Relaxed structures from a DFT study of these cases:
- a 2-atom Au cluster on θ-TaN(0001), with a full layer of NH in the places of the next N
- a single Au adatom on θ-TaN(0001), with a full layer of NH in the places of the next N
- a 3-atom Au cluster on θ-TaN(0001), with a full layer of NH in the places of the next N
- a 4-atom Au cluster on θ-TaN(0001), with a full layer of NH in the places of the next N
- a 5-atom Au cluster on θ-TaN(0001), with a full layer of NH in the places of the next N
- a 6-atom Au cluster on θ-TaN(0001), with a full layer of NH in the places of the next N

They can include metastable forms and reference structures, such as a clean host or a free molecule. Learned potentials proposed many of the starting structures, and made any amorphous part.

A slab (AuH12N48Ta48), relaxed in PBEsol with the first 36 atoms held:
109
Lattice="10.1499 0 0 -5.0749 8.79 0 0 0 29.4" pbc="T T F"
Ta 0 0 2
Ta 5.075 0 2
Ta 2.537 1.465 2
Ta 7.612 1.465 2
Ta 0 2.93 2
Ta 5.075 2.93 2
Ta -2.538 4.395 2
Ta 2.537 4.395 2
Ta 0 5.86 2
Ta 5.075 5.86 2
Ta -2.538 7.325 2
Ta 2.537 7.325 2
N 3.383 0 3.44
N 8.458 0 3.44
N 0.846 1.465 3.44
N 5.921 1.465 3.44
N -1.692 2.93 3.44
N 3.383 2.93 3.44
N 0.846 4.395 3.44
N 5.921 4.395 3.44
N -1.692 5.86 3.44
N 3.383 5.86 3.44
N -4.229 7.325 3.44
N 0.846 7.325 3.44
Ta 0 0 4.88
Ta 5.075 0 4.88
Ta 2.537 1.465 4.88
Ta 7.612 1.465 4.88
Ta 0 2.93 4.88
Ta 5.075 2.93 4.88
Ta -2.538 4.395 4.88
Ta 2.537 4.395 4.88
Ta 0 5.86 4.88
Ta 5.075 5.86 4.88
Ta -2.538 7.325 4.88
Ta 2.537 7.325 4.88
N 3.383 -0.001 6.309
N 8.459 0.002 6.308
N 0.846 1.465 6.309
N 5.921 1.465 6.309
N -1.692 2.931 6.309
N 3.385 2.928 6.308
N 0.845 4.394 6.306
N 5.92 4.394 6.309
N -1.695 5.86 6.308
N 3.384 5.86 6.306
N -4.23 7.326 6.309
N 0.845 7.326 6.306
Ta 0.001 0.001 7.76
Ta 5.074 0.001 7.758
Ta 2.538 1.464 7.76
Ta 7.613 1.466 7.76
Ta -0.001 2.929 7.758
Ta 5.076 2.929 7.76
Ta 2.538 4.393 7.751
Ta 7.611 4.395 7.76
Ta -0.002 5.86 7.751
Ta 5.075 5.86 7.758
Ta -2.539 7.325 7.76
Ta 2.538 7.326 7.752
N 0.847 4.397 9.144
N 3.382 5.861 9.145
N 0.847 7.324 9.145
N 8.459 0.002 9.154
N 0.846 1.469 9.16
N 5.921 1.46 9.16
N -1.689 2.932 9.16
N 3.385 2.928 9.154
N 5.916 4.397 9.16
N -1.695 5.86 9.153
N 5.916 7.323 9.161
N -1.688 8.787 9.16
Ta 0.001 0.007 10.618
Ta 2.542 1.461 10.617
Ta 7.617 1.47 10.617
Ta 0.005 2.938 10.622
Ta 5.076 2.924 10.618
Ta 2.54 4.391 10.599
Ta 7.607 4.397 10.617
Ta -0.005 5.86 10.599
Ta 5.065 5.859 10.625
Ta -2.544 7.323 10.618
Ta 2.539 7.329 10.601
Ta 0.004 8.781 10.624
N 8.459 0.002 11.837
N 0.853 1.469 11.844
N 5.927 1.463 11.844
N -1.692 2.938 11.844
N 3.383 2.929 11.837
N 0.855 4.412 11.818
N 5.917 4.39 11.844
N -1.693 5.859 11.836
N 3.36 5.861 11.823
N 0.857 7.305 11.821
N 5.915 7.33 11.845
N -1.694 8.784 11.844
H 5.926 1.43 12.865
H 0.852 1.509 12.865
H -1.661 2.954 12.864
H 3.333 3.015 12.855
H 5.894 4.407 12.864
H 0.967 4.61 12.857
H -1.592 5.858 12.854
H 3.122 5.859 12.857
H 0.973 7.098 12.856
H 5.889 7.313 12.865
H 3.336 8.71 12.855
H -1.664 8.77 12.864
Au 1.659 5.819 14.54

A slab (AuH12N48Ta48), relaxed in PBEsol with the first 36 atoms held:
109
Lattice="10.1499 0 0 -5.0749 8.79 0 0 0 29.4" pbc="T T F"
Ta 0 0 2
Ta 5.075 0 2
Ta 2.537 1.465 2
Ta 7.612 1.465 2
Ta 0 2.93 2
Ta 5.075 2.93 2
Ta -2.538 4.395 2
Ta 2.537 4.395 2
Ta 0 5.86 2
Ta 5.075 5.86 2
Ta -2.538 7.325 2
Ta 2.537 7.325 2
N 3.383 0 3.44
N 8.458 0 3.44
N 0.846 1.465 3.44
N 5.921 1.465 3.44
N -1.692 2.93 3.44
N 3.383 2.93 3.44
N 0.846 4.395 3.44
N 5.921 4.395 3.44
N -1.692 5.86 3.44
N 3.383 5.86 3.44
N -4.229 7.325 3.44
N 0.846 7.325 3.44
Ta 0 0 4.88
Ta 5.075 0 4.88
Ta 2.537 1.465 4.88
Ta 7.612 1.465 4.88
Ta 0 2.93 4.88
Ta 5.075 2.93 4.88
Ta -2.538 4.395 4.88
Ta 2.537 4.395 4.88
Ta 0 5.86 4.88
Ta 5.075 5.86 4.88
Ta -2.538 7.325 4.88
Ta 2.537 7.325 4.88
N 3.383 -0.001 6.309
N 8.459 0.002 6.308
N 0.846 1.465 6.309
N 5.921 1.465 6.309
N -1.692 2.931 6.309
N 3.384 2.928 6.308
N 0.845 4.394 6.306
N 5.92 4.395 6.309
N -1.694 5.86 6.308
N 3.384 5.86 6.306
N -4.23 7.326 6.309
N 0.845 7.326 6.306
Ta 0.001 0.001 7.76
Ta 5.074 0.001 7.758
Ta 2.538 1.464 7.76
Ta 7.613 1.466 7.76
Ta -0.001 2.929 7.758
Ta 5.076 2.929 7.76
Ta 2.538 4.394 7.751
Ta 7.611 4.395 7.76
Ta -0.002 5.86 7.751
Ta 5.075 5.86 7.758
Ta -2.539 7.325 7.76
Ta 2.538 7.327 7.751
N 0.846 4.396 9.145
N 3.381 5.86 9.145
N 0.846 7.324 9.145
N 8.459 0.002 9.153
N 0.846 1.47 9.16
N 5.921 1.46 9.16
N -1.688 2.933 9.16
N 3.384 2.928 9.153
N 5.916 4.397 9.16
N -1.694 5.86 9.153
N 5.916 7.323 9.16
N -1.688 8.787 9.16
Ta 0.001 0.006 10.617
Ta 2.542 1.461 10.617
Ta 7.617 1.469 10.617
Ta 0.004 2.938 10.625
Ta 5.076 2.924 10.617
Ta 2.539 4.391 10.6
Ta 7.606 4.397 10.617
Ta -0.004 5.86 10.6
Ta 5.065 5.86 10.625
Ta -2.544 7.323 10.617
Ta 2.539 7.329 10.6
Ta 0.005 8.782 10.625
N 8.459 0.001 11.836
N 0.852 1.466 11.844
N 5.927 1.464 11.844
N -1.694 2.936 11.844
N 3.384 2.929 11.836
N 0.857 4.415 11.821
N 5.916 4.39 11.844
N -1.693 5.86 11.836
N 3.361 5.86 11.822
N 0.857 7.306 11.821
N 5.916 7.33 11.844
N -1.695 8.784 11.844
H 5.924 1.436 12.864
H 0.849 1.494 12.864
H -1.668 2.947 12.864
H 3.334 3.015 12.854
H 5.894 4.406 12.864
H 0.975 4.62 12.857
H -1.592 5.86 12.854
H 3.123 5.86 12.857
H 0.975 7.1 12.857
H 5.894 7.314 12.864
H 3.333 8.704 12.854
H -1.669 8.772 12.864
Au 1.688 5.861 14.547

A slab (AuH12N48Ta48), relaxed in r2SCAN+rVV10 with the first 36 atoms held:
109
Lattice="10.1499 0 0 -5.0749 8.79 0 0 0 29.4" pbc="T T F"
Ta 0 0 2
Ta 5.075 0 2
Ta 2.537 1.465 2
Ta 7.612 1.465 2
Ta 0 2.93 2
Ta 5.075 2.93 2
Ta -2.538 4.395 2
Ta 2.537 4.395 2
Ta 0 5.86 2
Ta 5.075 5.86 2
Ta -2.538 7.325 2
Ta 2.537 7.325 2
N 3.383 0 3.44
N 8.458 0 3.44
N 0.846 1.465 3.44
N 5.921 1.465 3.44
N -1.692 2.93 3.44
N 3.383 2.93 3.44
N 0.846 4.395 3.44
N 5.921 4.395 3.44
N -1.692 5.86 3.44
N 3.383 5.86 3.44
N -4.229 7.325 3.44
N 0.846 7.325 3.44
Ta 0 0 4.88
Ta 5.075 0 4.88
Ta 2.537 1.465 4.88
Ta 7.612 1.465 4.88
Ta 0 2.93 4.88
Ta 5.075 2.93 4.88
Ta -2.538 4.395 4.88
Ta 2.537 4.395 4.88
Ta 0 5.86 4.88
Ta 5.075 5.86 4.88
Ta -2.538 7.325 4.88
Ta 2.537 7.325 4.88
N 3.382 0 6.315
N 8.459 0.002 6.315
N 0.846 1.464 6.315
N 5.921 1.466 6.315
N -1.693 2.93 6.315
N 3.384 2.928 6.315
N 0.845 4.394 6.312
N 5.921 4.394 6.315
N -1.694 5.86 6.315
N 3.384 5.86 6.312
N -4.229 7.326 6.315
N 0.845 7.326 6.312
Ta 0 0 7.771
Ta 5.074 0.001 7.77
Ta 2.537 1.464 7.771
Ta 7.612 1.466 7.771
Ta -0.001 2.929 7.77
Ta 5.075 2.929 7.771
Ta 2.538 4.394 7.763
Ta 7.612 4.395 7.771
Ta -0.001 5.86 7.763
Ta 5.076 5.86 7.77
Ta -2.538 7.325 7.771
Ta 2.538 7.326 7.763
N 8.459 0.001 9.169
N 0.843 1.473 9.178
N 5.918 1.457 9.178
N -1.683 2.931 9.178
N 3.384 2.929 9.169
N 0.842 4.389 9.162
N 5.915 4.402 9.178
N -1.693 5.86 9.169
N 3.39 5.86 9.162
N 0.842 7.331 9.162
N 5.915 7.318 9.178
N -1.683 8.788 9.178
Ta 10.134 0.004 10.641
Ta 2.548 1.476 10.641
Ta 7.623 1.453 10.641
Ta 5.059 2.926 10.641
Ta -2.533 4.41 10.641
Ta 2.544 4.383 10.625
Ta -0.014 5.86 10.625
Ta -2.533 7.31 10.641
Ta 2.544 7.337 10.625
Ta 0.002 2.934 10.652
Ta 5.07 5.86 10.652
Ta 0.002 8.786 10.652
N 0.862 4.423 11.843
N 3.351 5.86 11.844
N 0.862 7.297 11.844
N 8.459 0.001 11.86
N 0.86 1.453 11.867
N 5.934 1.476 11.867
N 3.384 2.929 11.86
N 8.441 2.936 11.867
N 5.924 4.377 11.867
N -1.693 5.86 11.86
N -4.226 7.343 11.867
N -1.709 8.784 11.867
H 0.866 1.459 12.88
H 5.941 1.47 12.88
H 8.443 2.944 12.88
H 3.338 3.008 12.87
H 5.915 4.375 12.88
H 0.962 4.598 12.869
H -1.601 5.86 12.869
H 3.149 5.86 12.869
H 0.962 7.122 12.869
H -4.235 7.345 12.88
H 3.338 8.712 12.869
H -1.706 8.775 12.88
Au 1.689 5.859 14.609

A slab (AuH12N48Ta48), relaxed in RPBE with the first 36 atoms held:
109
Lattice="10.1499 0 0 -5.0749 8.79 0 0 0 29.4" pbc="T T F"
Ta 0 0 2
Ta 5.075 0 2
Ta 2.537 1.465 2
Ta 7.612 1.465 2
Ta 0 2.93 2
Ta 5.075 2.93 2
Ta -2.538 4.395 2
Ta 2.537 4.395 2
Ta 0 5.86 2
Ta 5.075 5.86 2
Ta -2.538 7.325 2
Ta 2.537 7.325 2
N 3.383 0 3.44
N 8.458 0 3.44
N 0.846 1.465 3.44
N 5.921 1.465 3.44
N -1.692 2.93 3.44
N 3.383 2.93 3.44
N 0.846 4.395 3.44
N 5.921 4.395 3.44
N -1.692 5.86 3.44
N 3.383 5.86 3.44
N -4.229 7.325 3.44
N 0.846 7.325 3.44
Ta 0 0 4.88
Ta 5.075 0 4.88
Ta 2.537 1.465 4.88
Ta 7.612 1.465 4.88
Ta 0 2.93 4.88
Ta 5.075 2.93 4.88
Ta -2.538 4.395 4.88
Ta 2.537 4.395 4.88
Ta 0 5.86 4.88
Ta 5.075 5.86 4.88
Ta -2.538 7.325 4.88
Ta 2.537 7.325 4.88
N 3.383 -0.001 6.336
N 8.459 0.002 6.335
N 0.846 1.465 6.336
N 5.921 1.465 6.336
N -1.692 2.93 6.336
N 3.384 2.928 6.335
N 0.845 4.394 6.333
N 5.92 4.395 6.336
N -1.694 5.86 6.335
N 3.384 5.86 6.333
N -4.229 7.325 6.336
N 0.845 7.326 6.333
Ta 0 0 7.816
Ta 5.074 0.001 7.814
Ta 2.538 1.464 7.816
Ta 7.612 1.466 7.816
Ta -0.001 2.929 7.814
Ta 5.075 2.929 7.816
Ta -2.538 4.395 7.816
Ta 2.538 4.394 7.809
Ta -0.001 5.86 7.809
Ta 5.075 5.86 7.814
Ta -2.538 7.325 7.816
Ta 2.538 7.326 7.809
N 8.459 0.001 9.237
N 0.846 1.468 9.243
N 5.921 1.461 9.243
N -1.689 2.932 9.243
N 3.384 2.929 9.237
N 0.847 4.396 9.232
N 5.917 4.396 9.243
N -1.693 5.86 9.237
N 3.381 5.86 9.232
N 0.847 7.323 9.232
N 5.917 7.323 9.243
N -1.689 8.788 9.243
Ta 0.001 0.005 10.73
Ta 2.541 1.461 10.729
Ta 7.616 1.468 10.73
Ta 0.003 2.935 10.735
Ta 5.076 2.925 10.729
Ta 2.54 4.39 10.715
Ta 7.607 4.396 10.73
Ta -0.005 5.86 10.714
Ta 5.069 5.86 10.735
Ta -2.543 7.324 10.729
Ta 2.54 7.329 10.715
Ta 0.003 8.785 10.736
N 8.46 0.003 11.975
N 0.851 1.465 11.983
N 5.926 1.464 11.983
N -1.694 2.935 11.983
N 3.385 2.927 11.975
N 0.854 4.41 11.962
N 5.917 4.39 11.983
N -1.695 5.86 11.975
N 3.366 5.86 11.963
N -4.233 7.33 11.983
N 0.854 7.309 11.963
N -1.694 8.784 11.983
H 5.923 1.443 13.001
H 0.849 1.487 13.001
H -1.674 2.943 13.001
H 3.35 2.987 12.991
H 5.9 4.403 13.001
H 0.942 4.564 12.99
H -1.624 5.86 12.991
H 3.188 5.859 12.99
H 0.941 7.154 12.99
H 5.901 7.316 13.001
H 3.35 8.732 12.991
H -1.674 8.776 13.001
Au 1.68 5.852 14.917

A slab (Au2H12N48Ta48), relaxed in PBEsol with the first 36 atoms held:
110
Lattice="10.1499 0 0 -5.0749 8.79 0 0 0 29.4" pbc="T T F"
Ta 0 0 2
Ta 5.075 0 2
Ta 2.537 1.465 2
Ta 7.612 1.465 2
Ta 0 2.93 2
Ta 5.075 2.93 2
Ta -2.538 4.395 2
Ta 2.537 4.395 2
Ta 0 5.86 2
Ta 5.075 5.86 2
Ta -2.538 7.325 2
Ta 2.537 7.325 2
N 3.383 0 3.44
N 8.458 0 3.44
N 0.846 1.465 3.44
N 5.921 1.465 3.44
N -1.692 2.93 3.44
N 3.383 2.93 3.44
N 0.846 4.395 3.44
N 5.921 4.395 3.44
N -1.692 5.86 3.44
N 3.383 5.86 3.44
N -4.229 7.325 3.44
N 0.846 7.325 3.44
Ta 0 0 4.88
Ta 5.075 0 4.88
Ta 2.537 1.465 4.88
Ta 7.612 1.465 4.88
Ta 0 2.93 4.88
Ta 5.075 2.93 4.88
Ta -2.538 4.395 4.88
Ta 2.537 4.395 4.88
Ta 0 5.86 4.88
Ta 5.075 5.86 4.88
Ta -2.538 7.325 4.88
Ta 2.537 7.325 4.88
N 3.381 0 6.307
N 8.458 0.001 6.309
N 0.845 1.465 6.309
N 5.922 1.467 6.308
N -1.692 2.931 6.309
N 3.384 2.93 6.309
N 0.846 4.393 6.308
N 5.921 4.396 6.31
N -1.692 5.859 6.308
N 3.384 5.859 6.309
N 0.846 7.324 6.306
N 5.919 7.325 6.308
Ta 5.075 0.001 7.752
Ta 10.149 0 7.759
Ta 2.536 1.466 7.758
Ta 7.614 1.467 7.758
Ta 0 2.929 7.76
Ta 5.075 2.932 7.758
Ta -2.538 4.396 7.76
Ta 2.538 4.394 7.759
Ta 0.001 5.858 7.754
Ta 5.074 5.859 7.76
Ta -2.54 7.325 7.755
Ta 2.538 7.324 7.757
N 5.92 1.463 9.149
N -1.69 5.863 9.15
N 0.844 7.327 9.149
N 3.385 0 9.15
N 8.454 0 9.157
N 0.847 1.463 9.16
N -1.692 2.933 9.16
N 3.384 2.926 9.158
N 0.846 4.393 9.156
N 5.923 4.396 9.16
N 3.38 5.86 9.16
N 5.918 7.324 9.156
Ta 5.077 0.005 10.597
Ta 2.539 1.463 10.616
Ta 7.61 1.467 10.618
Ta 0.001 2.929 10.617
Ta 5.077 2.929 10.619
Ta -2.535 4.401 10.629
Ta 2.536 4.389 10.617
Ta 0 5.859 10.603
Ta 5.072 5.86 10.619
Ta -2.539 7.324 10.604
Ta 2.536 7.326 10.614
Ta 5.071 8.786 10.618
N 8.457 0.005 11.841
N 0.843 1.463 11.843
N 5.925 1.471 11.83
N -1.688 2.931 11.847
N 3.387 2.931 11.842
N 0.847 4.398 11.838
N 5.92 4.398 11.847
N -1.686 5.87 11.839
N 3.38 5.857 11.843
N -4.228 7.328 11.839
N 0.84 7.32 11.819
N -1.693 8.78 11.823
H 0.737 7.357 12.849
H 8.409 0.014 12.862
H 5.865 1.358 12.885
H 0.859 1.456 12.864
H 3.417 2.899 12.863
H 8.441 2.925 12.868
H 0.822 4.448 12.858
H 5.925 4.378 12.868
H 3.35 5.874 12.864
H -1.609 5.991 12.881
H -4.176 7.332 12.859
H -1.603 8.706 12.852
Au -0.864 7.178 14.664
Au 5.461 0.598 14.847

A slab (Au2H12N48Ta48), relaxed in PBEsol with the first 36 atoms held:
110
Lattice="10.1499 0 0 -5.0749 8.79 0 0 0 29.4" pbc="T T F"
Ta 0 0 2
Ta 5.075 0 2
Ta 2.537 1.465 2
Ta 7.612 1.465 2
Ta 0 2.93 2
Ta 5.075 2.93 2
Ta -2.538 4.395 2
Ta 2.537 4.395 2
Ta 0 5.86 2
Ta 5.075 5.86 2
Ta -2.538 7.325 2
Ta 2.537 7.325 2
N 3.383 0 3.44
N 8.458 0 3.44
N 0.846 1.465 3.44
N 5.921 1.465 3.44
N -1.692 2.93 3.44
N 3.383 2.93 3.44
N 0.846 4.395 3.44
N 5.921 4.395 3.44
N -1.692 5.86 3.44
N 3.383 5.86 3.44
N -4.229 7.325 3.44
N 0.846 7.325 3.44
Ta 0 0 4.88
Ta 5.075 0 4.88
Ta 2.537 1.465 4.88
Ta 7.612 1.465 4.88
Ta 0 2.93 4.88
Ta 5.075 2.93 4.88
Ta -2.538 4.395 4.88
Ta 2.537 4.395 4.88
Ta 0 5.86 4.88
Ta 5.075 5.86 4.88
Ta -2.538 7.325 4.88
Ta 2.537 7.325 4.88
N 3.383 0.001 6.307
N 8.459 0.001 6.309
N 0.846 1.464 6.31
N 5.922 1.467 6.309
N -1.691 2.93 6.309
N 3.384 2.929 6.309
N 0.847 4.393 6.308
N 5.92 4.395 6.309
N -1.694 5.86 6.307
N 3.383 5.859 6.308
N 0.847 7.326 6.307
N 5.918 7.325 6.308
Ta -0.001 0.001 7.76
Ta 5.076 0.002 7.755
Ta 2.538 1.465 7.76
Ta 7.613 1.467 7.759
Ta 0.001 2.929 7.759
Ta 5.075 2.931 7.76
Ta 2.539 4.393 7.757
Ta 7.611 4.395 7.758
Ta 0 5.859 7.752
Ta 5.074 5.86 7.759
Ta -2.541 7.326 7.754
Ta 2.539 7.326 7.757
N 0.845 4.396 9.149
N 8.455 0 9.159
N 0.848 1.466 9.161
N 5.921 1.466 9.157
N -1.69 2.934 9.159
N 3.385 2.927 9.159
N 5.922 4.398 9.161
N -1.691 5.861 9.15
N 3.379 5.861 9.155
N 0.845 7.323 9.15
N 5.917 7.326 9.156
N -1.689 8.788 9.15
Ta 5.075 0 10.605
Ta 10.147 0.001 10.618
Ta 2.542 1.462 10.627
Ta 7.611 1.469 10.617
Ta 0.003 2.932 10.623
Ta 5.077 2.931 10.619
Ta -2.535 4.397 10.618
Ta 2.537 4.393 10.614
Ta -0.001 5.853 10.597
Ta 5.069 5.864 10.621
Ta -2.54 7.327 10.602
Ta 2.536 7.325 10.611
N 8.454 0.001 11.842
N 0.846 1.46 11.848
N 5.922 1.46 11.84
N 3.386 2.929 11.845
N 8.458 2.926 11.843
N 0.856 4.392 11.831
N 5.918 4.398 11.845
N -1.698 5.872 11.823
N 3.376 5.851 11.842
N -4.227 7.323 11.839
N 0.84 7.324 11.818
N -1.694 8.777 11.837
H 0.769 7.253 12.848
H 5.894 1.403 12.859
H 0.853 1.472 12.869
H -1.675 2.947 12.864
H 3.363 2.938 12.867
H 5.932 4.41 12.866
H 0.834 4.523 12.883
H 3.311 5.839 12.864
H -1.624 5.975 12.854
H -4.173 7.315 12.86
H -1.637 8.659 12.876
H 3.354 8.767 12.862
Au -1.003 7.373 14.698
Au 0.747 5.527 14.789

A slab (Au2H12N48Ta48), relaxed in PBEsol with the first 36 atoms held:
110
Lattice="10.1499 0 0 -5.0749 8.79 0 0 0 29.4" pbc="T T F"
Ta 0 0 2
Ta 5.075 0 2
Ta 2.537 1.465 2
Ta 7.612 1.465 2
Ta 0 2.93 2
Ta 5.075 2.93 2
Ta -2.538 4.395 2
Ta 2.537 4.395 2
Ta 0 5.86 2
Ta 5.075 5.86 2
Ta -2.538 7.325 2
Ta 2.537 7.325 2
N 3.383 0 3.44
N 8.458 0 3.44
N 0.846 1.465 3.44
N 5.921 1.465 3.44
N -1.692 2.93 3.44
N 3.383 2.93 3.44
N 0.846 4.395 3.44
N 5.921 4.395 3.44
N -1.692 5.86 3.44
N 3.383 5.86 3.44
N -4.229 7.325 3.44
N 0.846 7.325 3.44
Ta 0 0 4.88
Ta 5.075 0 4.88
Ta 2.537 1.465 4.88
Ta 7.612 1.465 4.88
Ta 0 2.93 4.88
Ta 5.075 2.93 4.88
Ta -2.538 4.395 4.88
Ta 2.537 4.395 4.88
Ta 0 5.86 4.88
Ta 5.075 5.86 4.88
Ta -2.538 7.325 4.88
Ta 2.537 7.325 4.88
N 3.383 0.001 6.308
N 8.458 0 6.309
N 0.846 1.465 6.309
N 5.921 1.465 6.309
N -1.692 2.93 6.308
N 3.383 2.93 6.309
N 0.845 4.395 6.309
N 5.921 4.394 6.308
N -1.692 5.86 6.308
N 3.383 5.86 6.308
N -4.229 7.326 6.308
N 0.846 7.325 6.308
Ta 5.075 0.002 7.758
Ta 10.148 0 7.758
Ta 2.536 1.464 7.759
Ta 7.611 1.466 7.76
Ta 0 2.929 7.758
Ta 5.074 2.931 7.758
Ta -2.537 4.395 7.757
Ta 2.537 4.395 7.759
Ta 0.002 5.86 7.757
Ta 5.074 5.86 7.754
Ta -2.537 7.325 7.757
Ta 2.537 7.325 7.759
N 0.843 1.46 9.158
N 5.918 1.47 9.158
N -1.693 2.932 9.156
N 3.379 2.935 9.161
N 0.851 4.395 9.155
N 5.92 4.399 9.156
N -1.687 5.86 9.154
N 3.382 5.86 9.159
N 0.851 7.325 9.156
N 5.92 7.321 9.156
N -1.693 8.789 9.156
N 3.379 8.784 9.163
Ta 5.074 0.005 10.61
Ta 2.535 1.462 10.617
Ta 7.61 1.468 10.617
Ta -0.002 2.925 10.612
Ta 5.07 2.937 10.615
Ta -2.54 4.399 10.611
Ta 2.544 4.393 10.621
Ta 0.008 5.86 10.608
Ta 5.082 5.861 10.598
Ta -2.54 7.322 10.612
Ta 2.546 7.325 10.623
Ta 5.07 8.784 10.616
N 8.458 0.01 11.846
N 0.845 1.466 11.842
N 5.92 1.464 11.842
N 3.383 2.92 11.846
N 8.455 2.934 11.84
N 0.823 4.384 11.83
N 5.921 4.396 11.848
N -1.692 5.86 11.837
N -4.229 7.324 11.847
N 0.82 7.337 11.828
N -1.695 8.787 11.84
N 3.33 5.855 11.954
H 4.231 5.822 12.518
H 5.91 1.448 12.862
H 0.836 1.477 12.863
H -1.678 2.936 12.861
H 3.359 2.969 12.866
H 0.865 4.44 12.856
H 5.954 4.369 12.868
H -1.658 5.86 12.858
H -4.204 7.345 12.868
H 0.854 7.29 12.855
H 3.358 8.745 12.867
H -1.676 8.782 12.86
Au 2.559 5.913 13.94
Au 1.561 5.979 16.213

A slab (Au2H12N48Ta48), relaxed in PBEsol with the first 36 atoms held:
110
Lattice="10.1499 0 0 -5.0749 8.79 0 0 0 29.4" pbc="T T F"
Ta 0 0 2
Ta 5.075 0 2
Ta 2.537 1.465 2
Ta 7.612 1.465 2
Ta 0 2.93 2
Ta 5.075 2.93 2
Ta -2.538 4.395 2
Ta 2.537 4.395 2
Ta 0 5.86 2
Ta 5.075 5.86 2
Ta -2.538 7.325 2
Ta 2.537 7.325 2
N 3.383 0 3.44
N 8.458 0 3.44
N 0.846 1.465 3.44
N 5.921 1.465 3.44
N -1.692 2.93 3.44
N 3.383 2.93 3.44
N 0.846 4.395 3.44
N 5.921 4.395 3.44
N -1.692 5.86 3.44
N 3.383 5.86 3.44
N -4.229 7.325 3.44
N 0.846 7.325 3.44
Ta 0 0 4.88
Ta 5.075 0 4.88
Ta 2.537 1.465 4.88
Ta 7.612 1.465 4.88
Ta 0 2.93 4.88
Ta 5.075 2.93 4.88
Ta -2.538 4.395 4.88
Ta 2.537 4.395 4.88
Ta 0 5.86 4.88
Ta 5.075 5.86 4.88
Ta -2.538 7.325 4.88
Ta 2.537 7.325 4.88
N 3.384 0 6.308
N 8.458 0.001 6.308
N 0.846 1.466 6.308
N 5.92 1.465 6.309
N -1.692 2.93 6.309
N 3.384 2.929 6.308
N 0.844 4.395 6.308
N 5.921 4.395 6.31
N -1.692 5.859 6.309
N 3.383 5.861 6.308
N -4.229 7.325 6.308
N 0.845 7.325 6.309
Ta 5.075 0.002 7.758
Ta 2.537 1.464 7.757
Ta 7.611 1.466 7.758
Ta -0.001 2.929 7.757
Ta 5.075 2.932 7.758
Ta -2.537 4.396 7.76
Ta 2.538 4.396 7.754
Ta 0.001 5.86 7.757
Ta 5.074 5.86 7.761
Ta -2.536 7.324 7.757
Ta 2.537 7.326 7.758
Ta 5.074 8.788 7.756
N 3.382 0.002 9.155
N 0.844 1.46 9.155
N 5.918 1.47 9.158
N -1.69 2.931 9.156
N 3.381 2.932 9.156
N 0.849 4.393 9.155
N 5.917 4.405 9.166
N -1.686 5.859 9.157
N 3.384 5.86 9.16
N 0.85 7.326 9.159
N 5.917 7.318 9.157
N 3.382 8.787 9.154
Ta 5.073 0.004 10.616
Ta 2.537 1.468 10.612
Ta 7.61 1.468 10.614
Ta 0.005 2.928 10.611
Ta 5.073 2.937 10.616
Ta -2.532 4.395 10.617
Ta 2.537 4.385 10.596
Ta 0.01 5.859 10.615
Ta 5.065 5.853 10.629
Ta -2.53 7.321 10.606
Ta 2.531 7.327 10.617
Ta 5.07 8.784 10.608
N 3.383 0.003 11.839
N 8.459 0.018 11.834
N 0.847 1.463 11.838
N 5.922 1.463 11.842
N -1.686 2.929 11.842
N 3.382 2.929 11.845
N 0.846 4.394 11.85
N 5.934 4.387 11.847
N -1.692 5.862 11.841
N 0.838 7.329 11.845
N -4.198 7.351 11.825
N 3.38 5.914 11.952
H 2.789 5.234 12.514
H 0.832 1.428 12.858
H 5.93 1.466 12.863
H 3.392 2.922 12.866
H 8.453 2.918 12.862
H 0.789 4.356 12.869
H 5.893 4.443 12.868
H -1.707 5.88 12.862
H -4.223 7.349 12.855
H 0.88 7.327 12.866
H 3.416 8.734 12.856
H -1.71 8.776 12.859
Au 4.049 6.374 13.918
Au 4.897 6.941 16.183
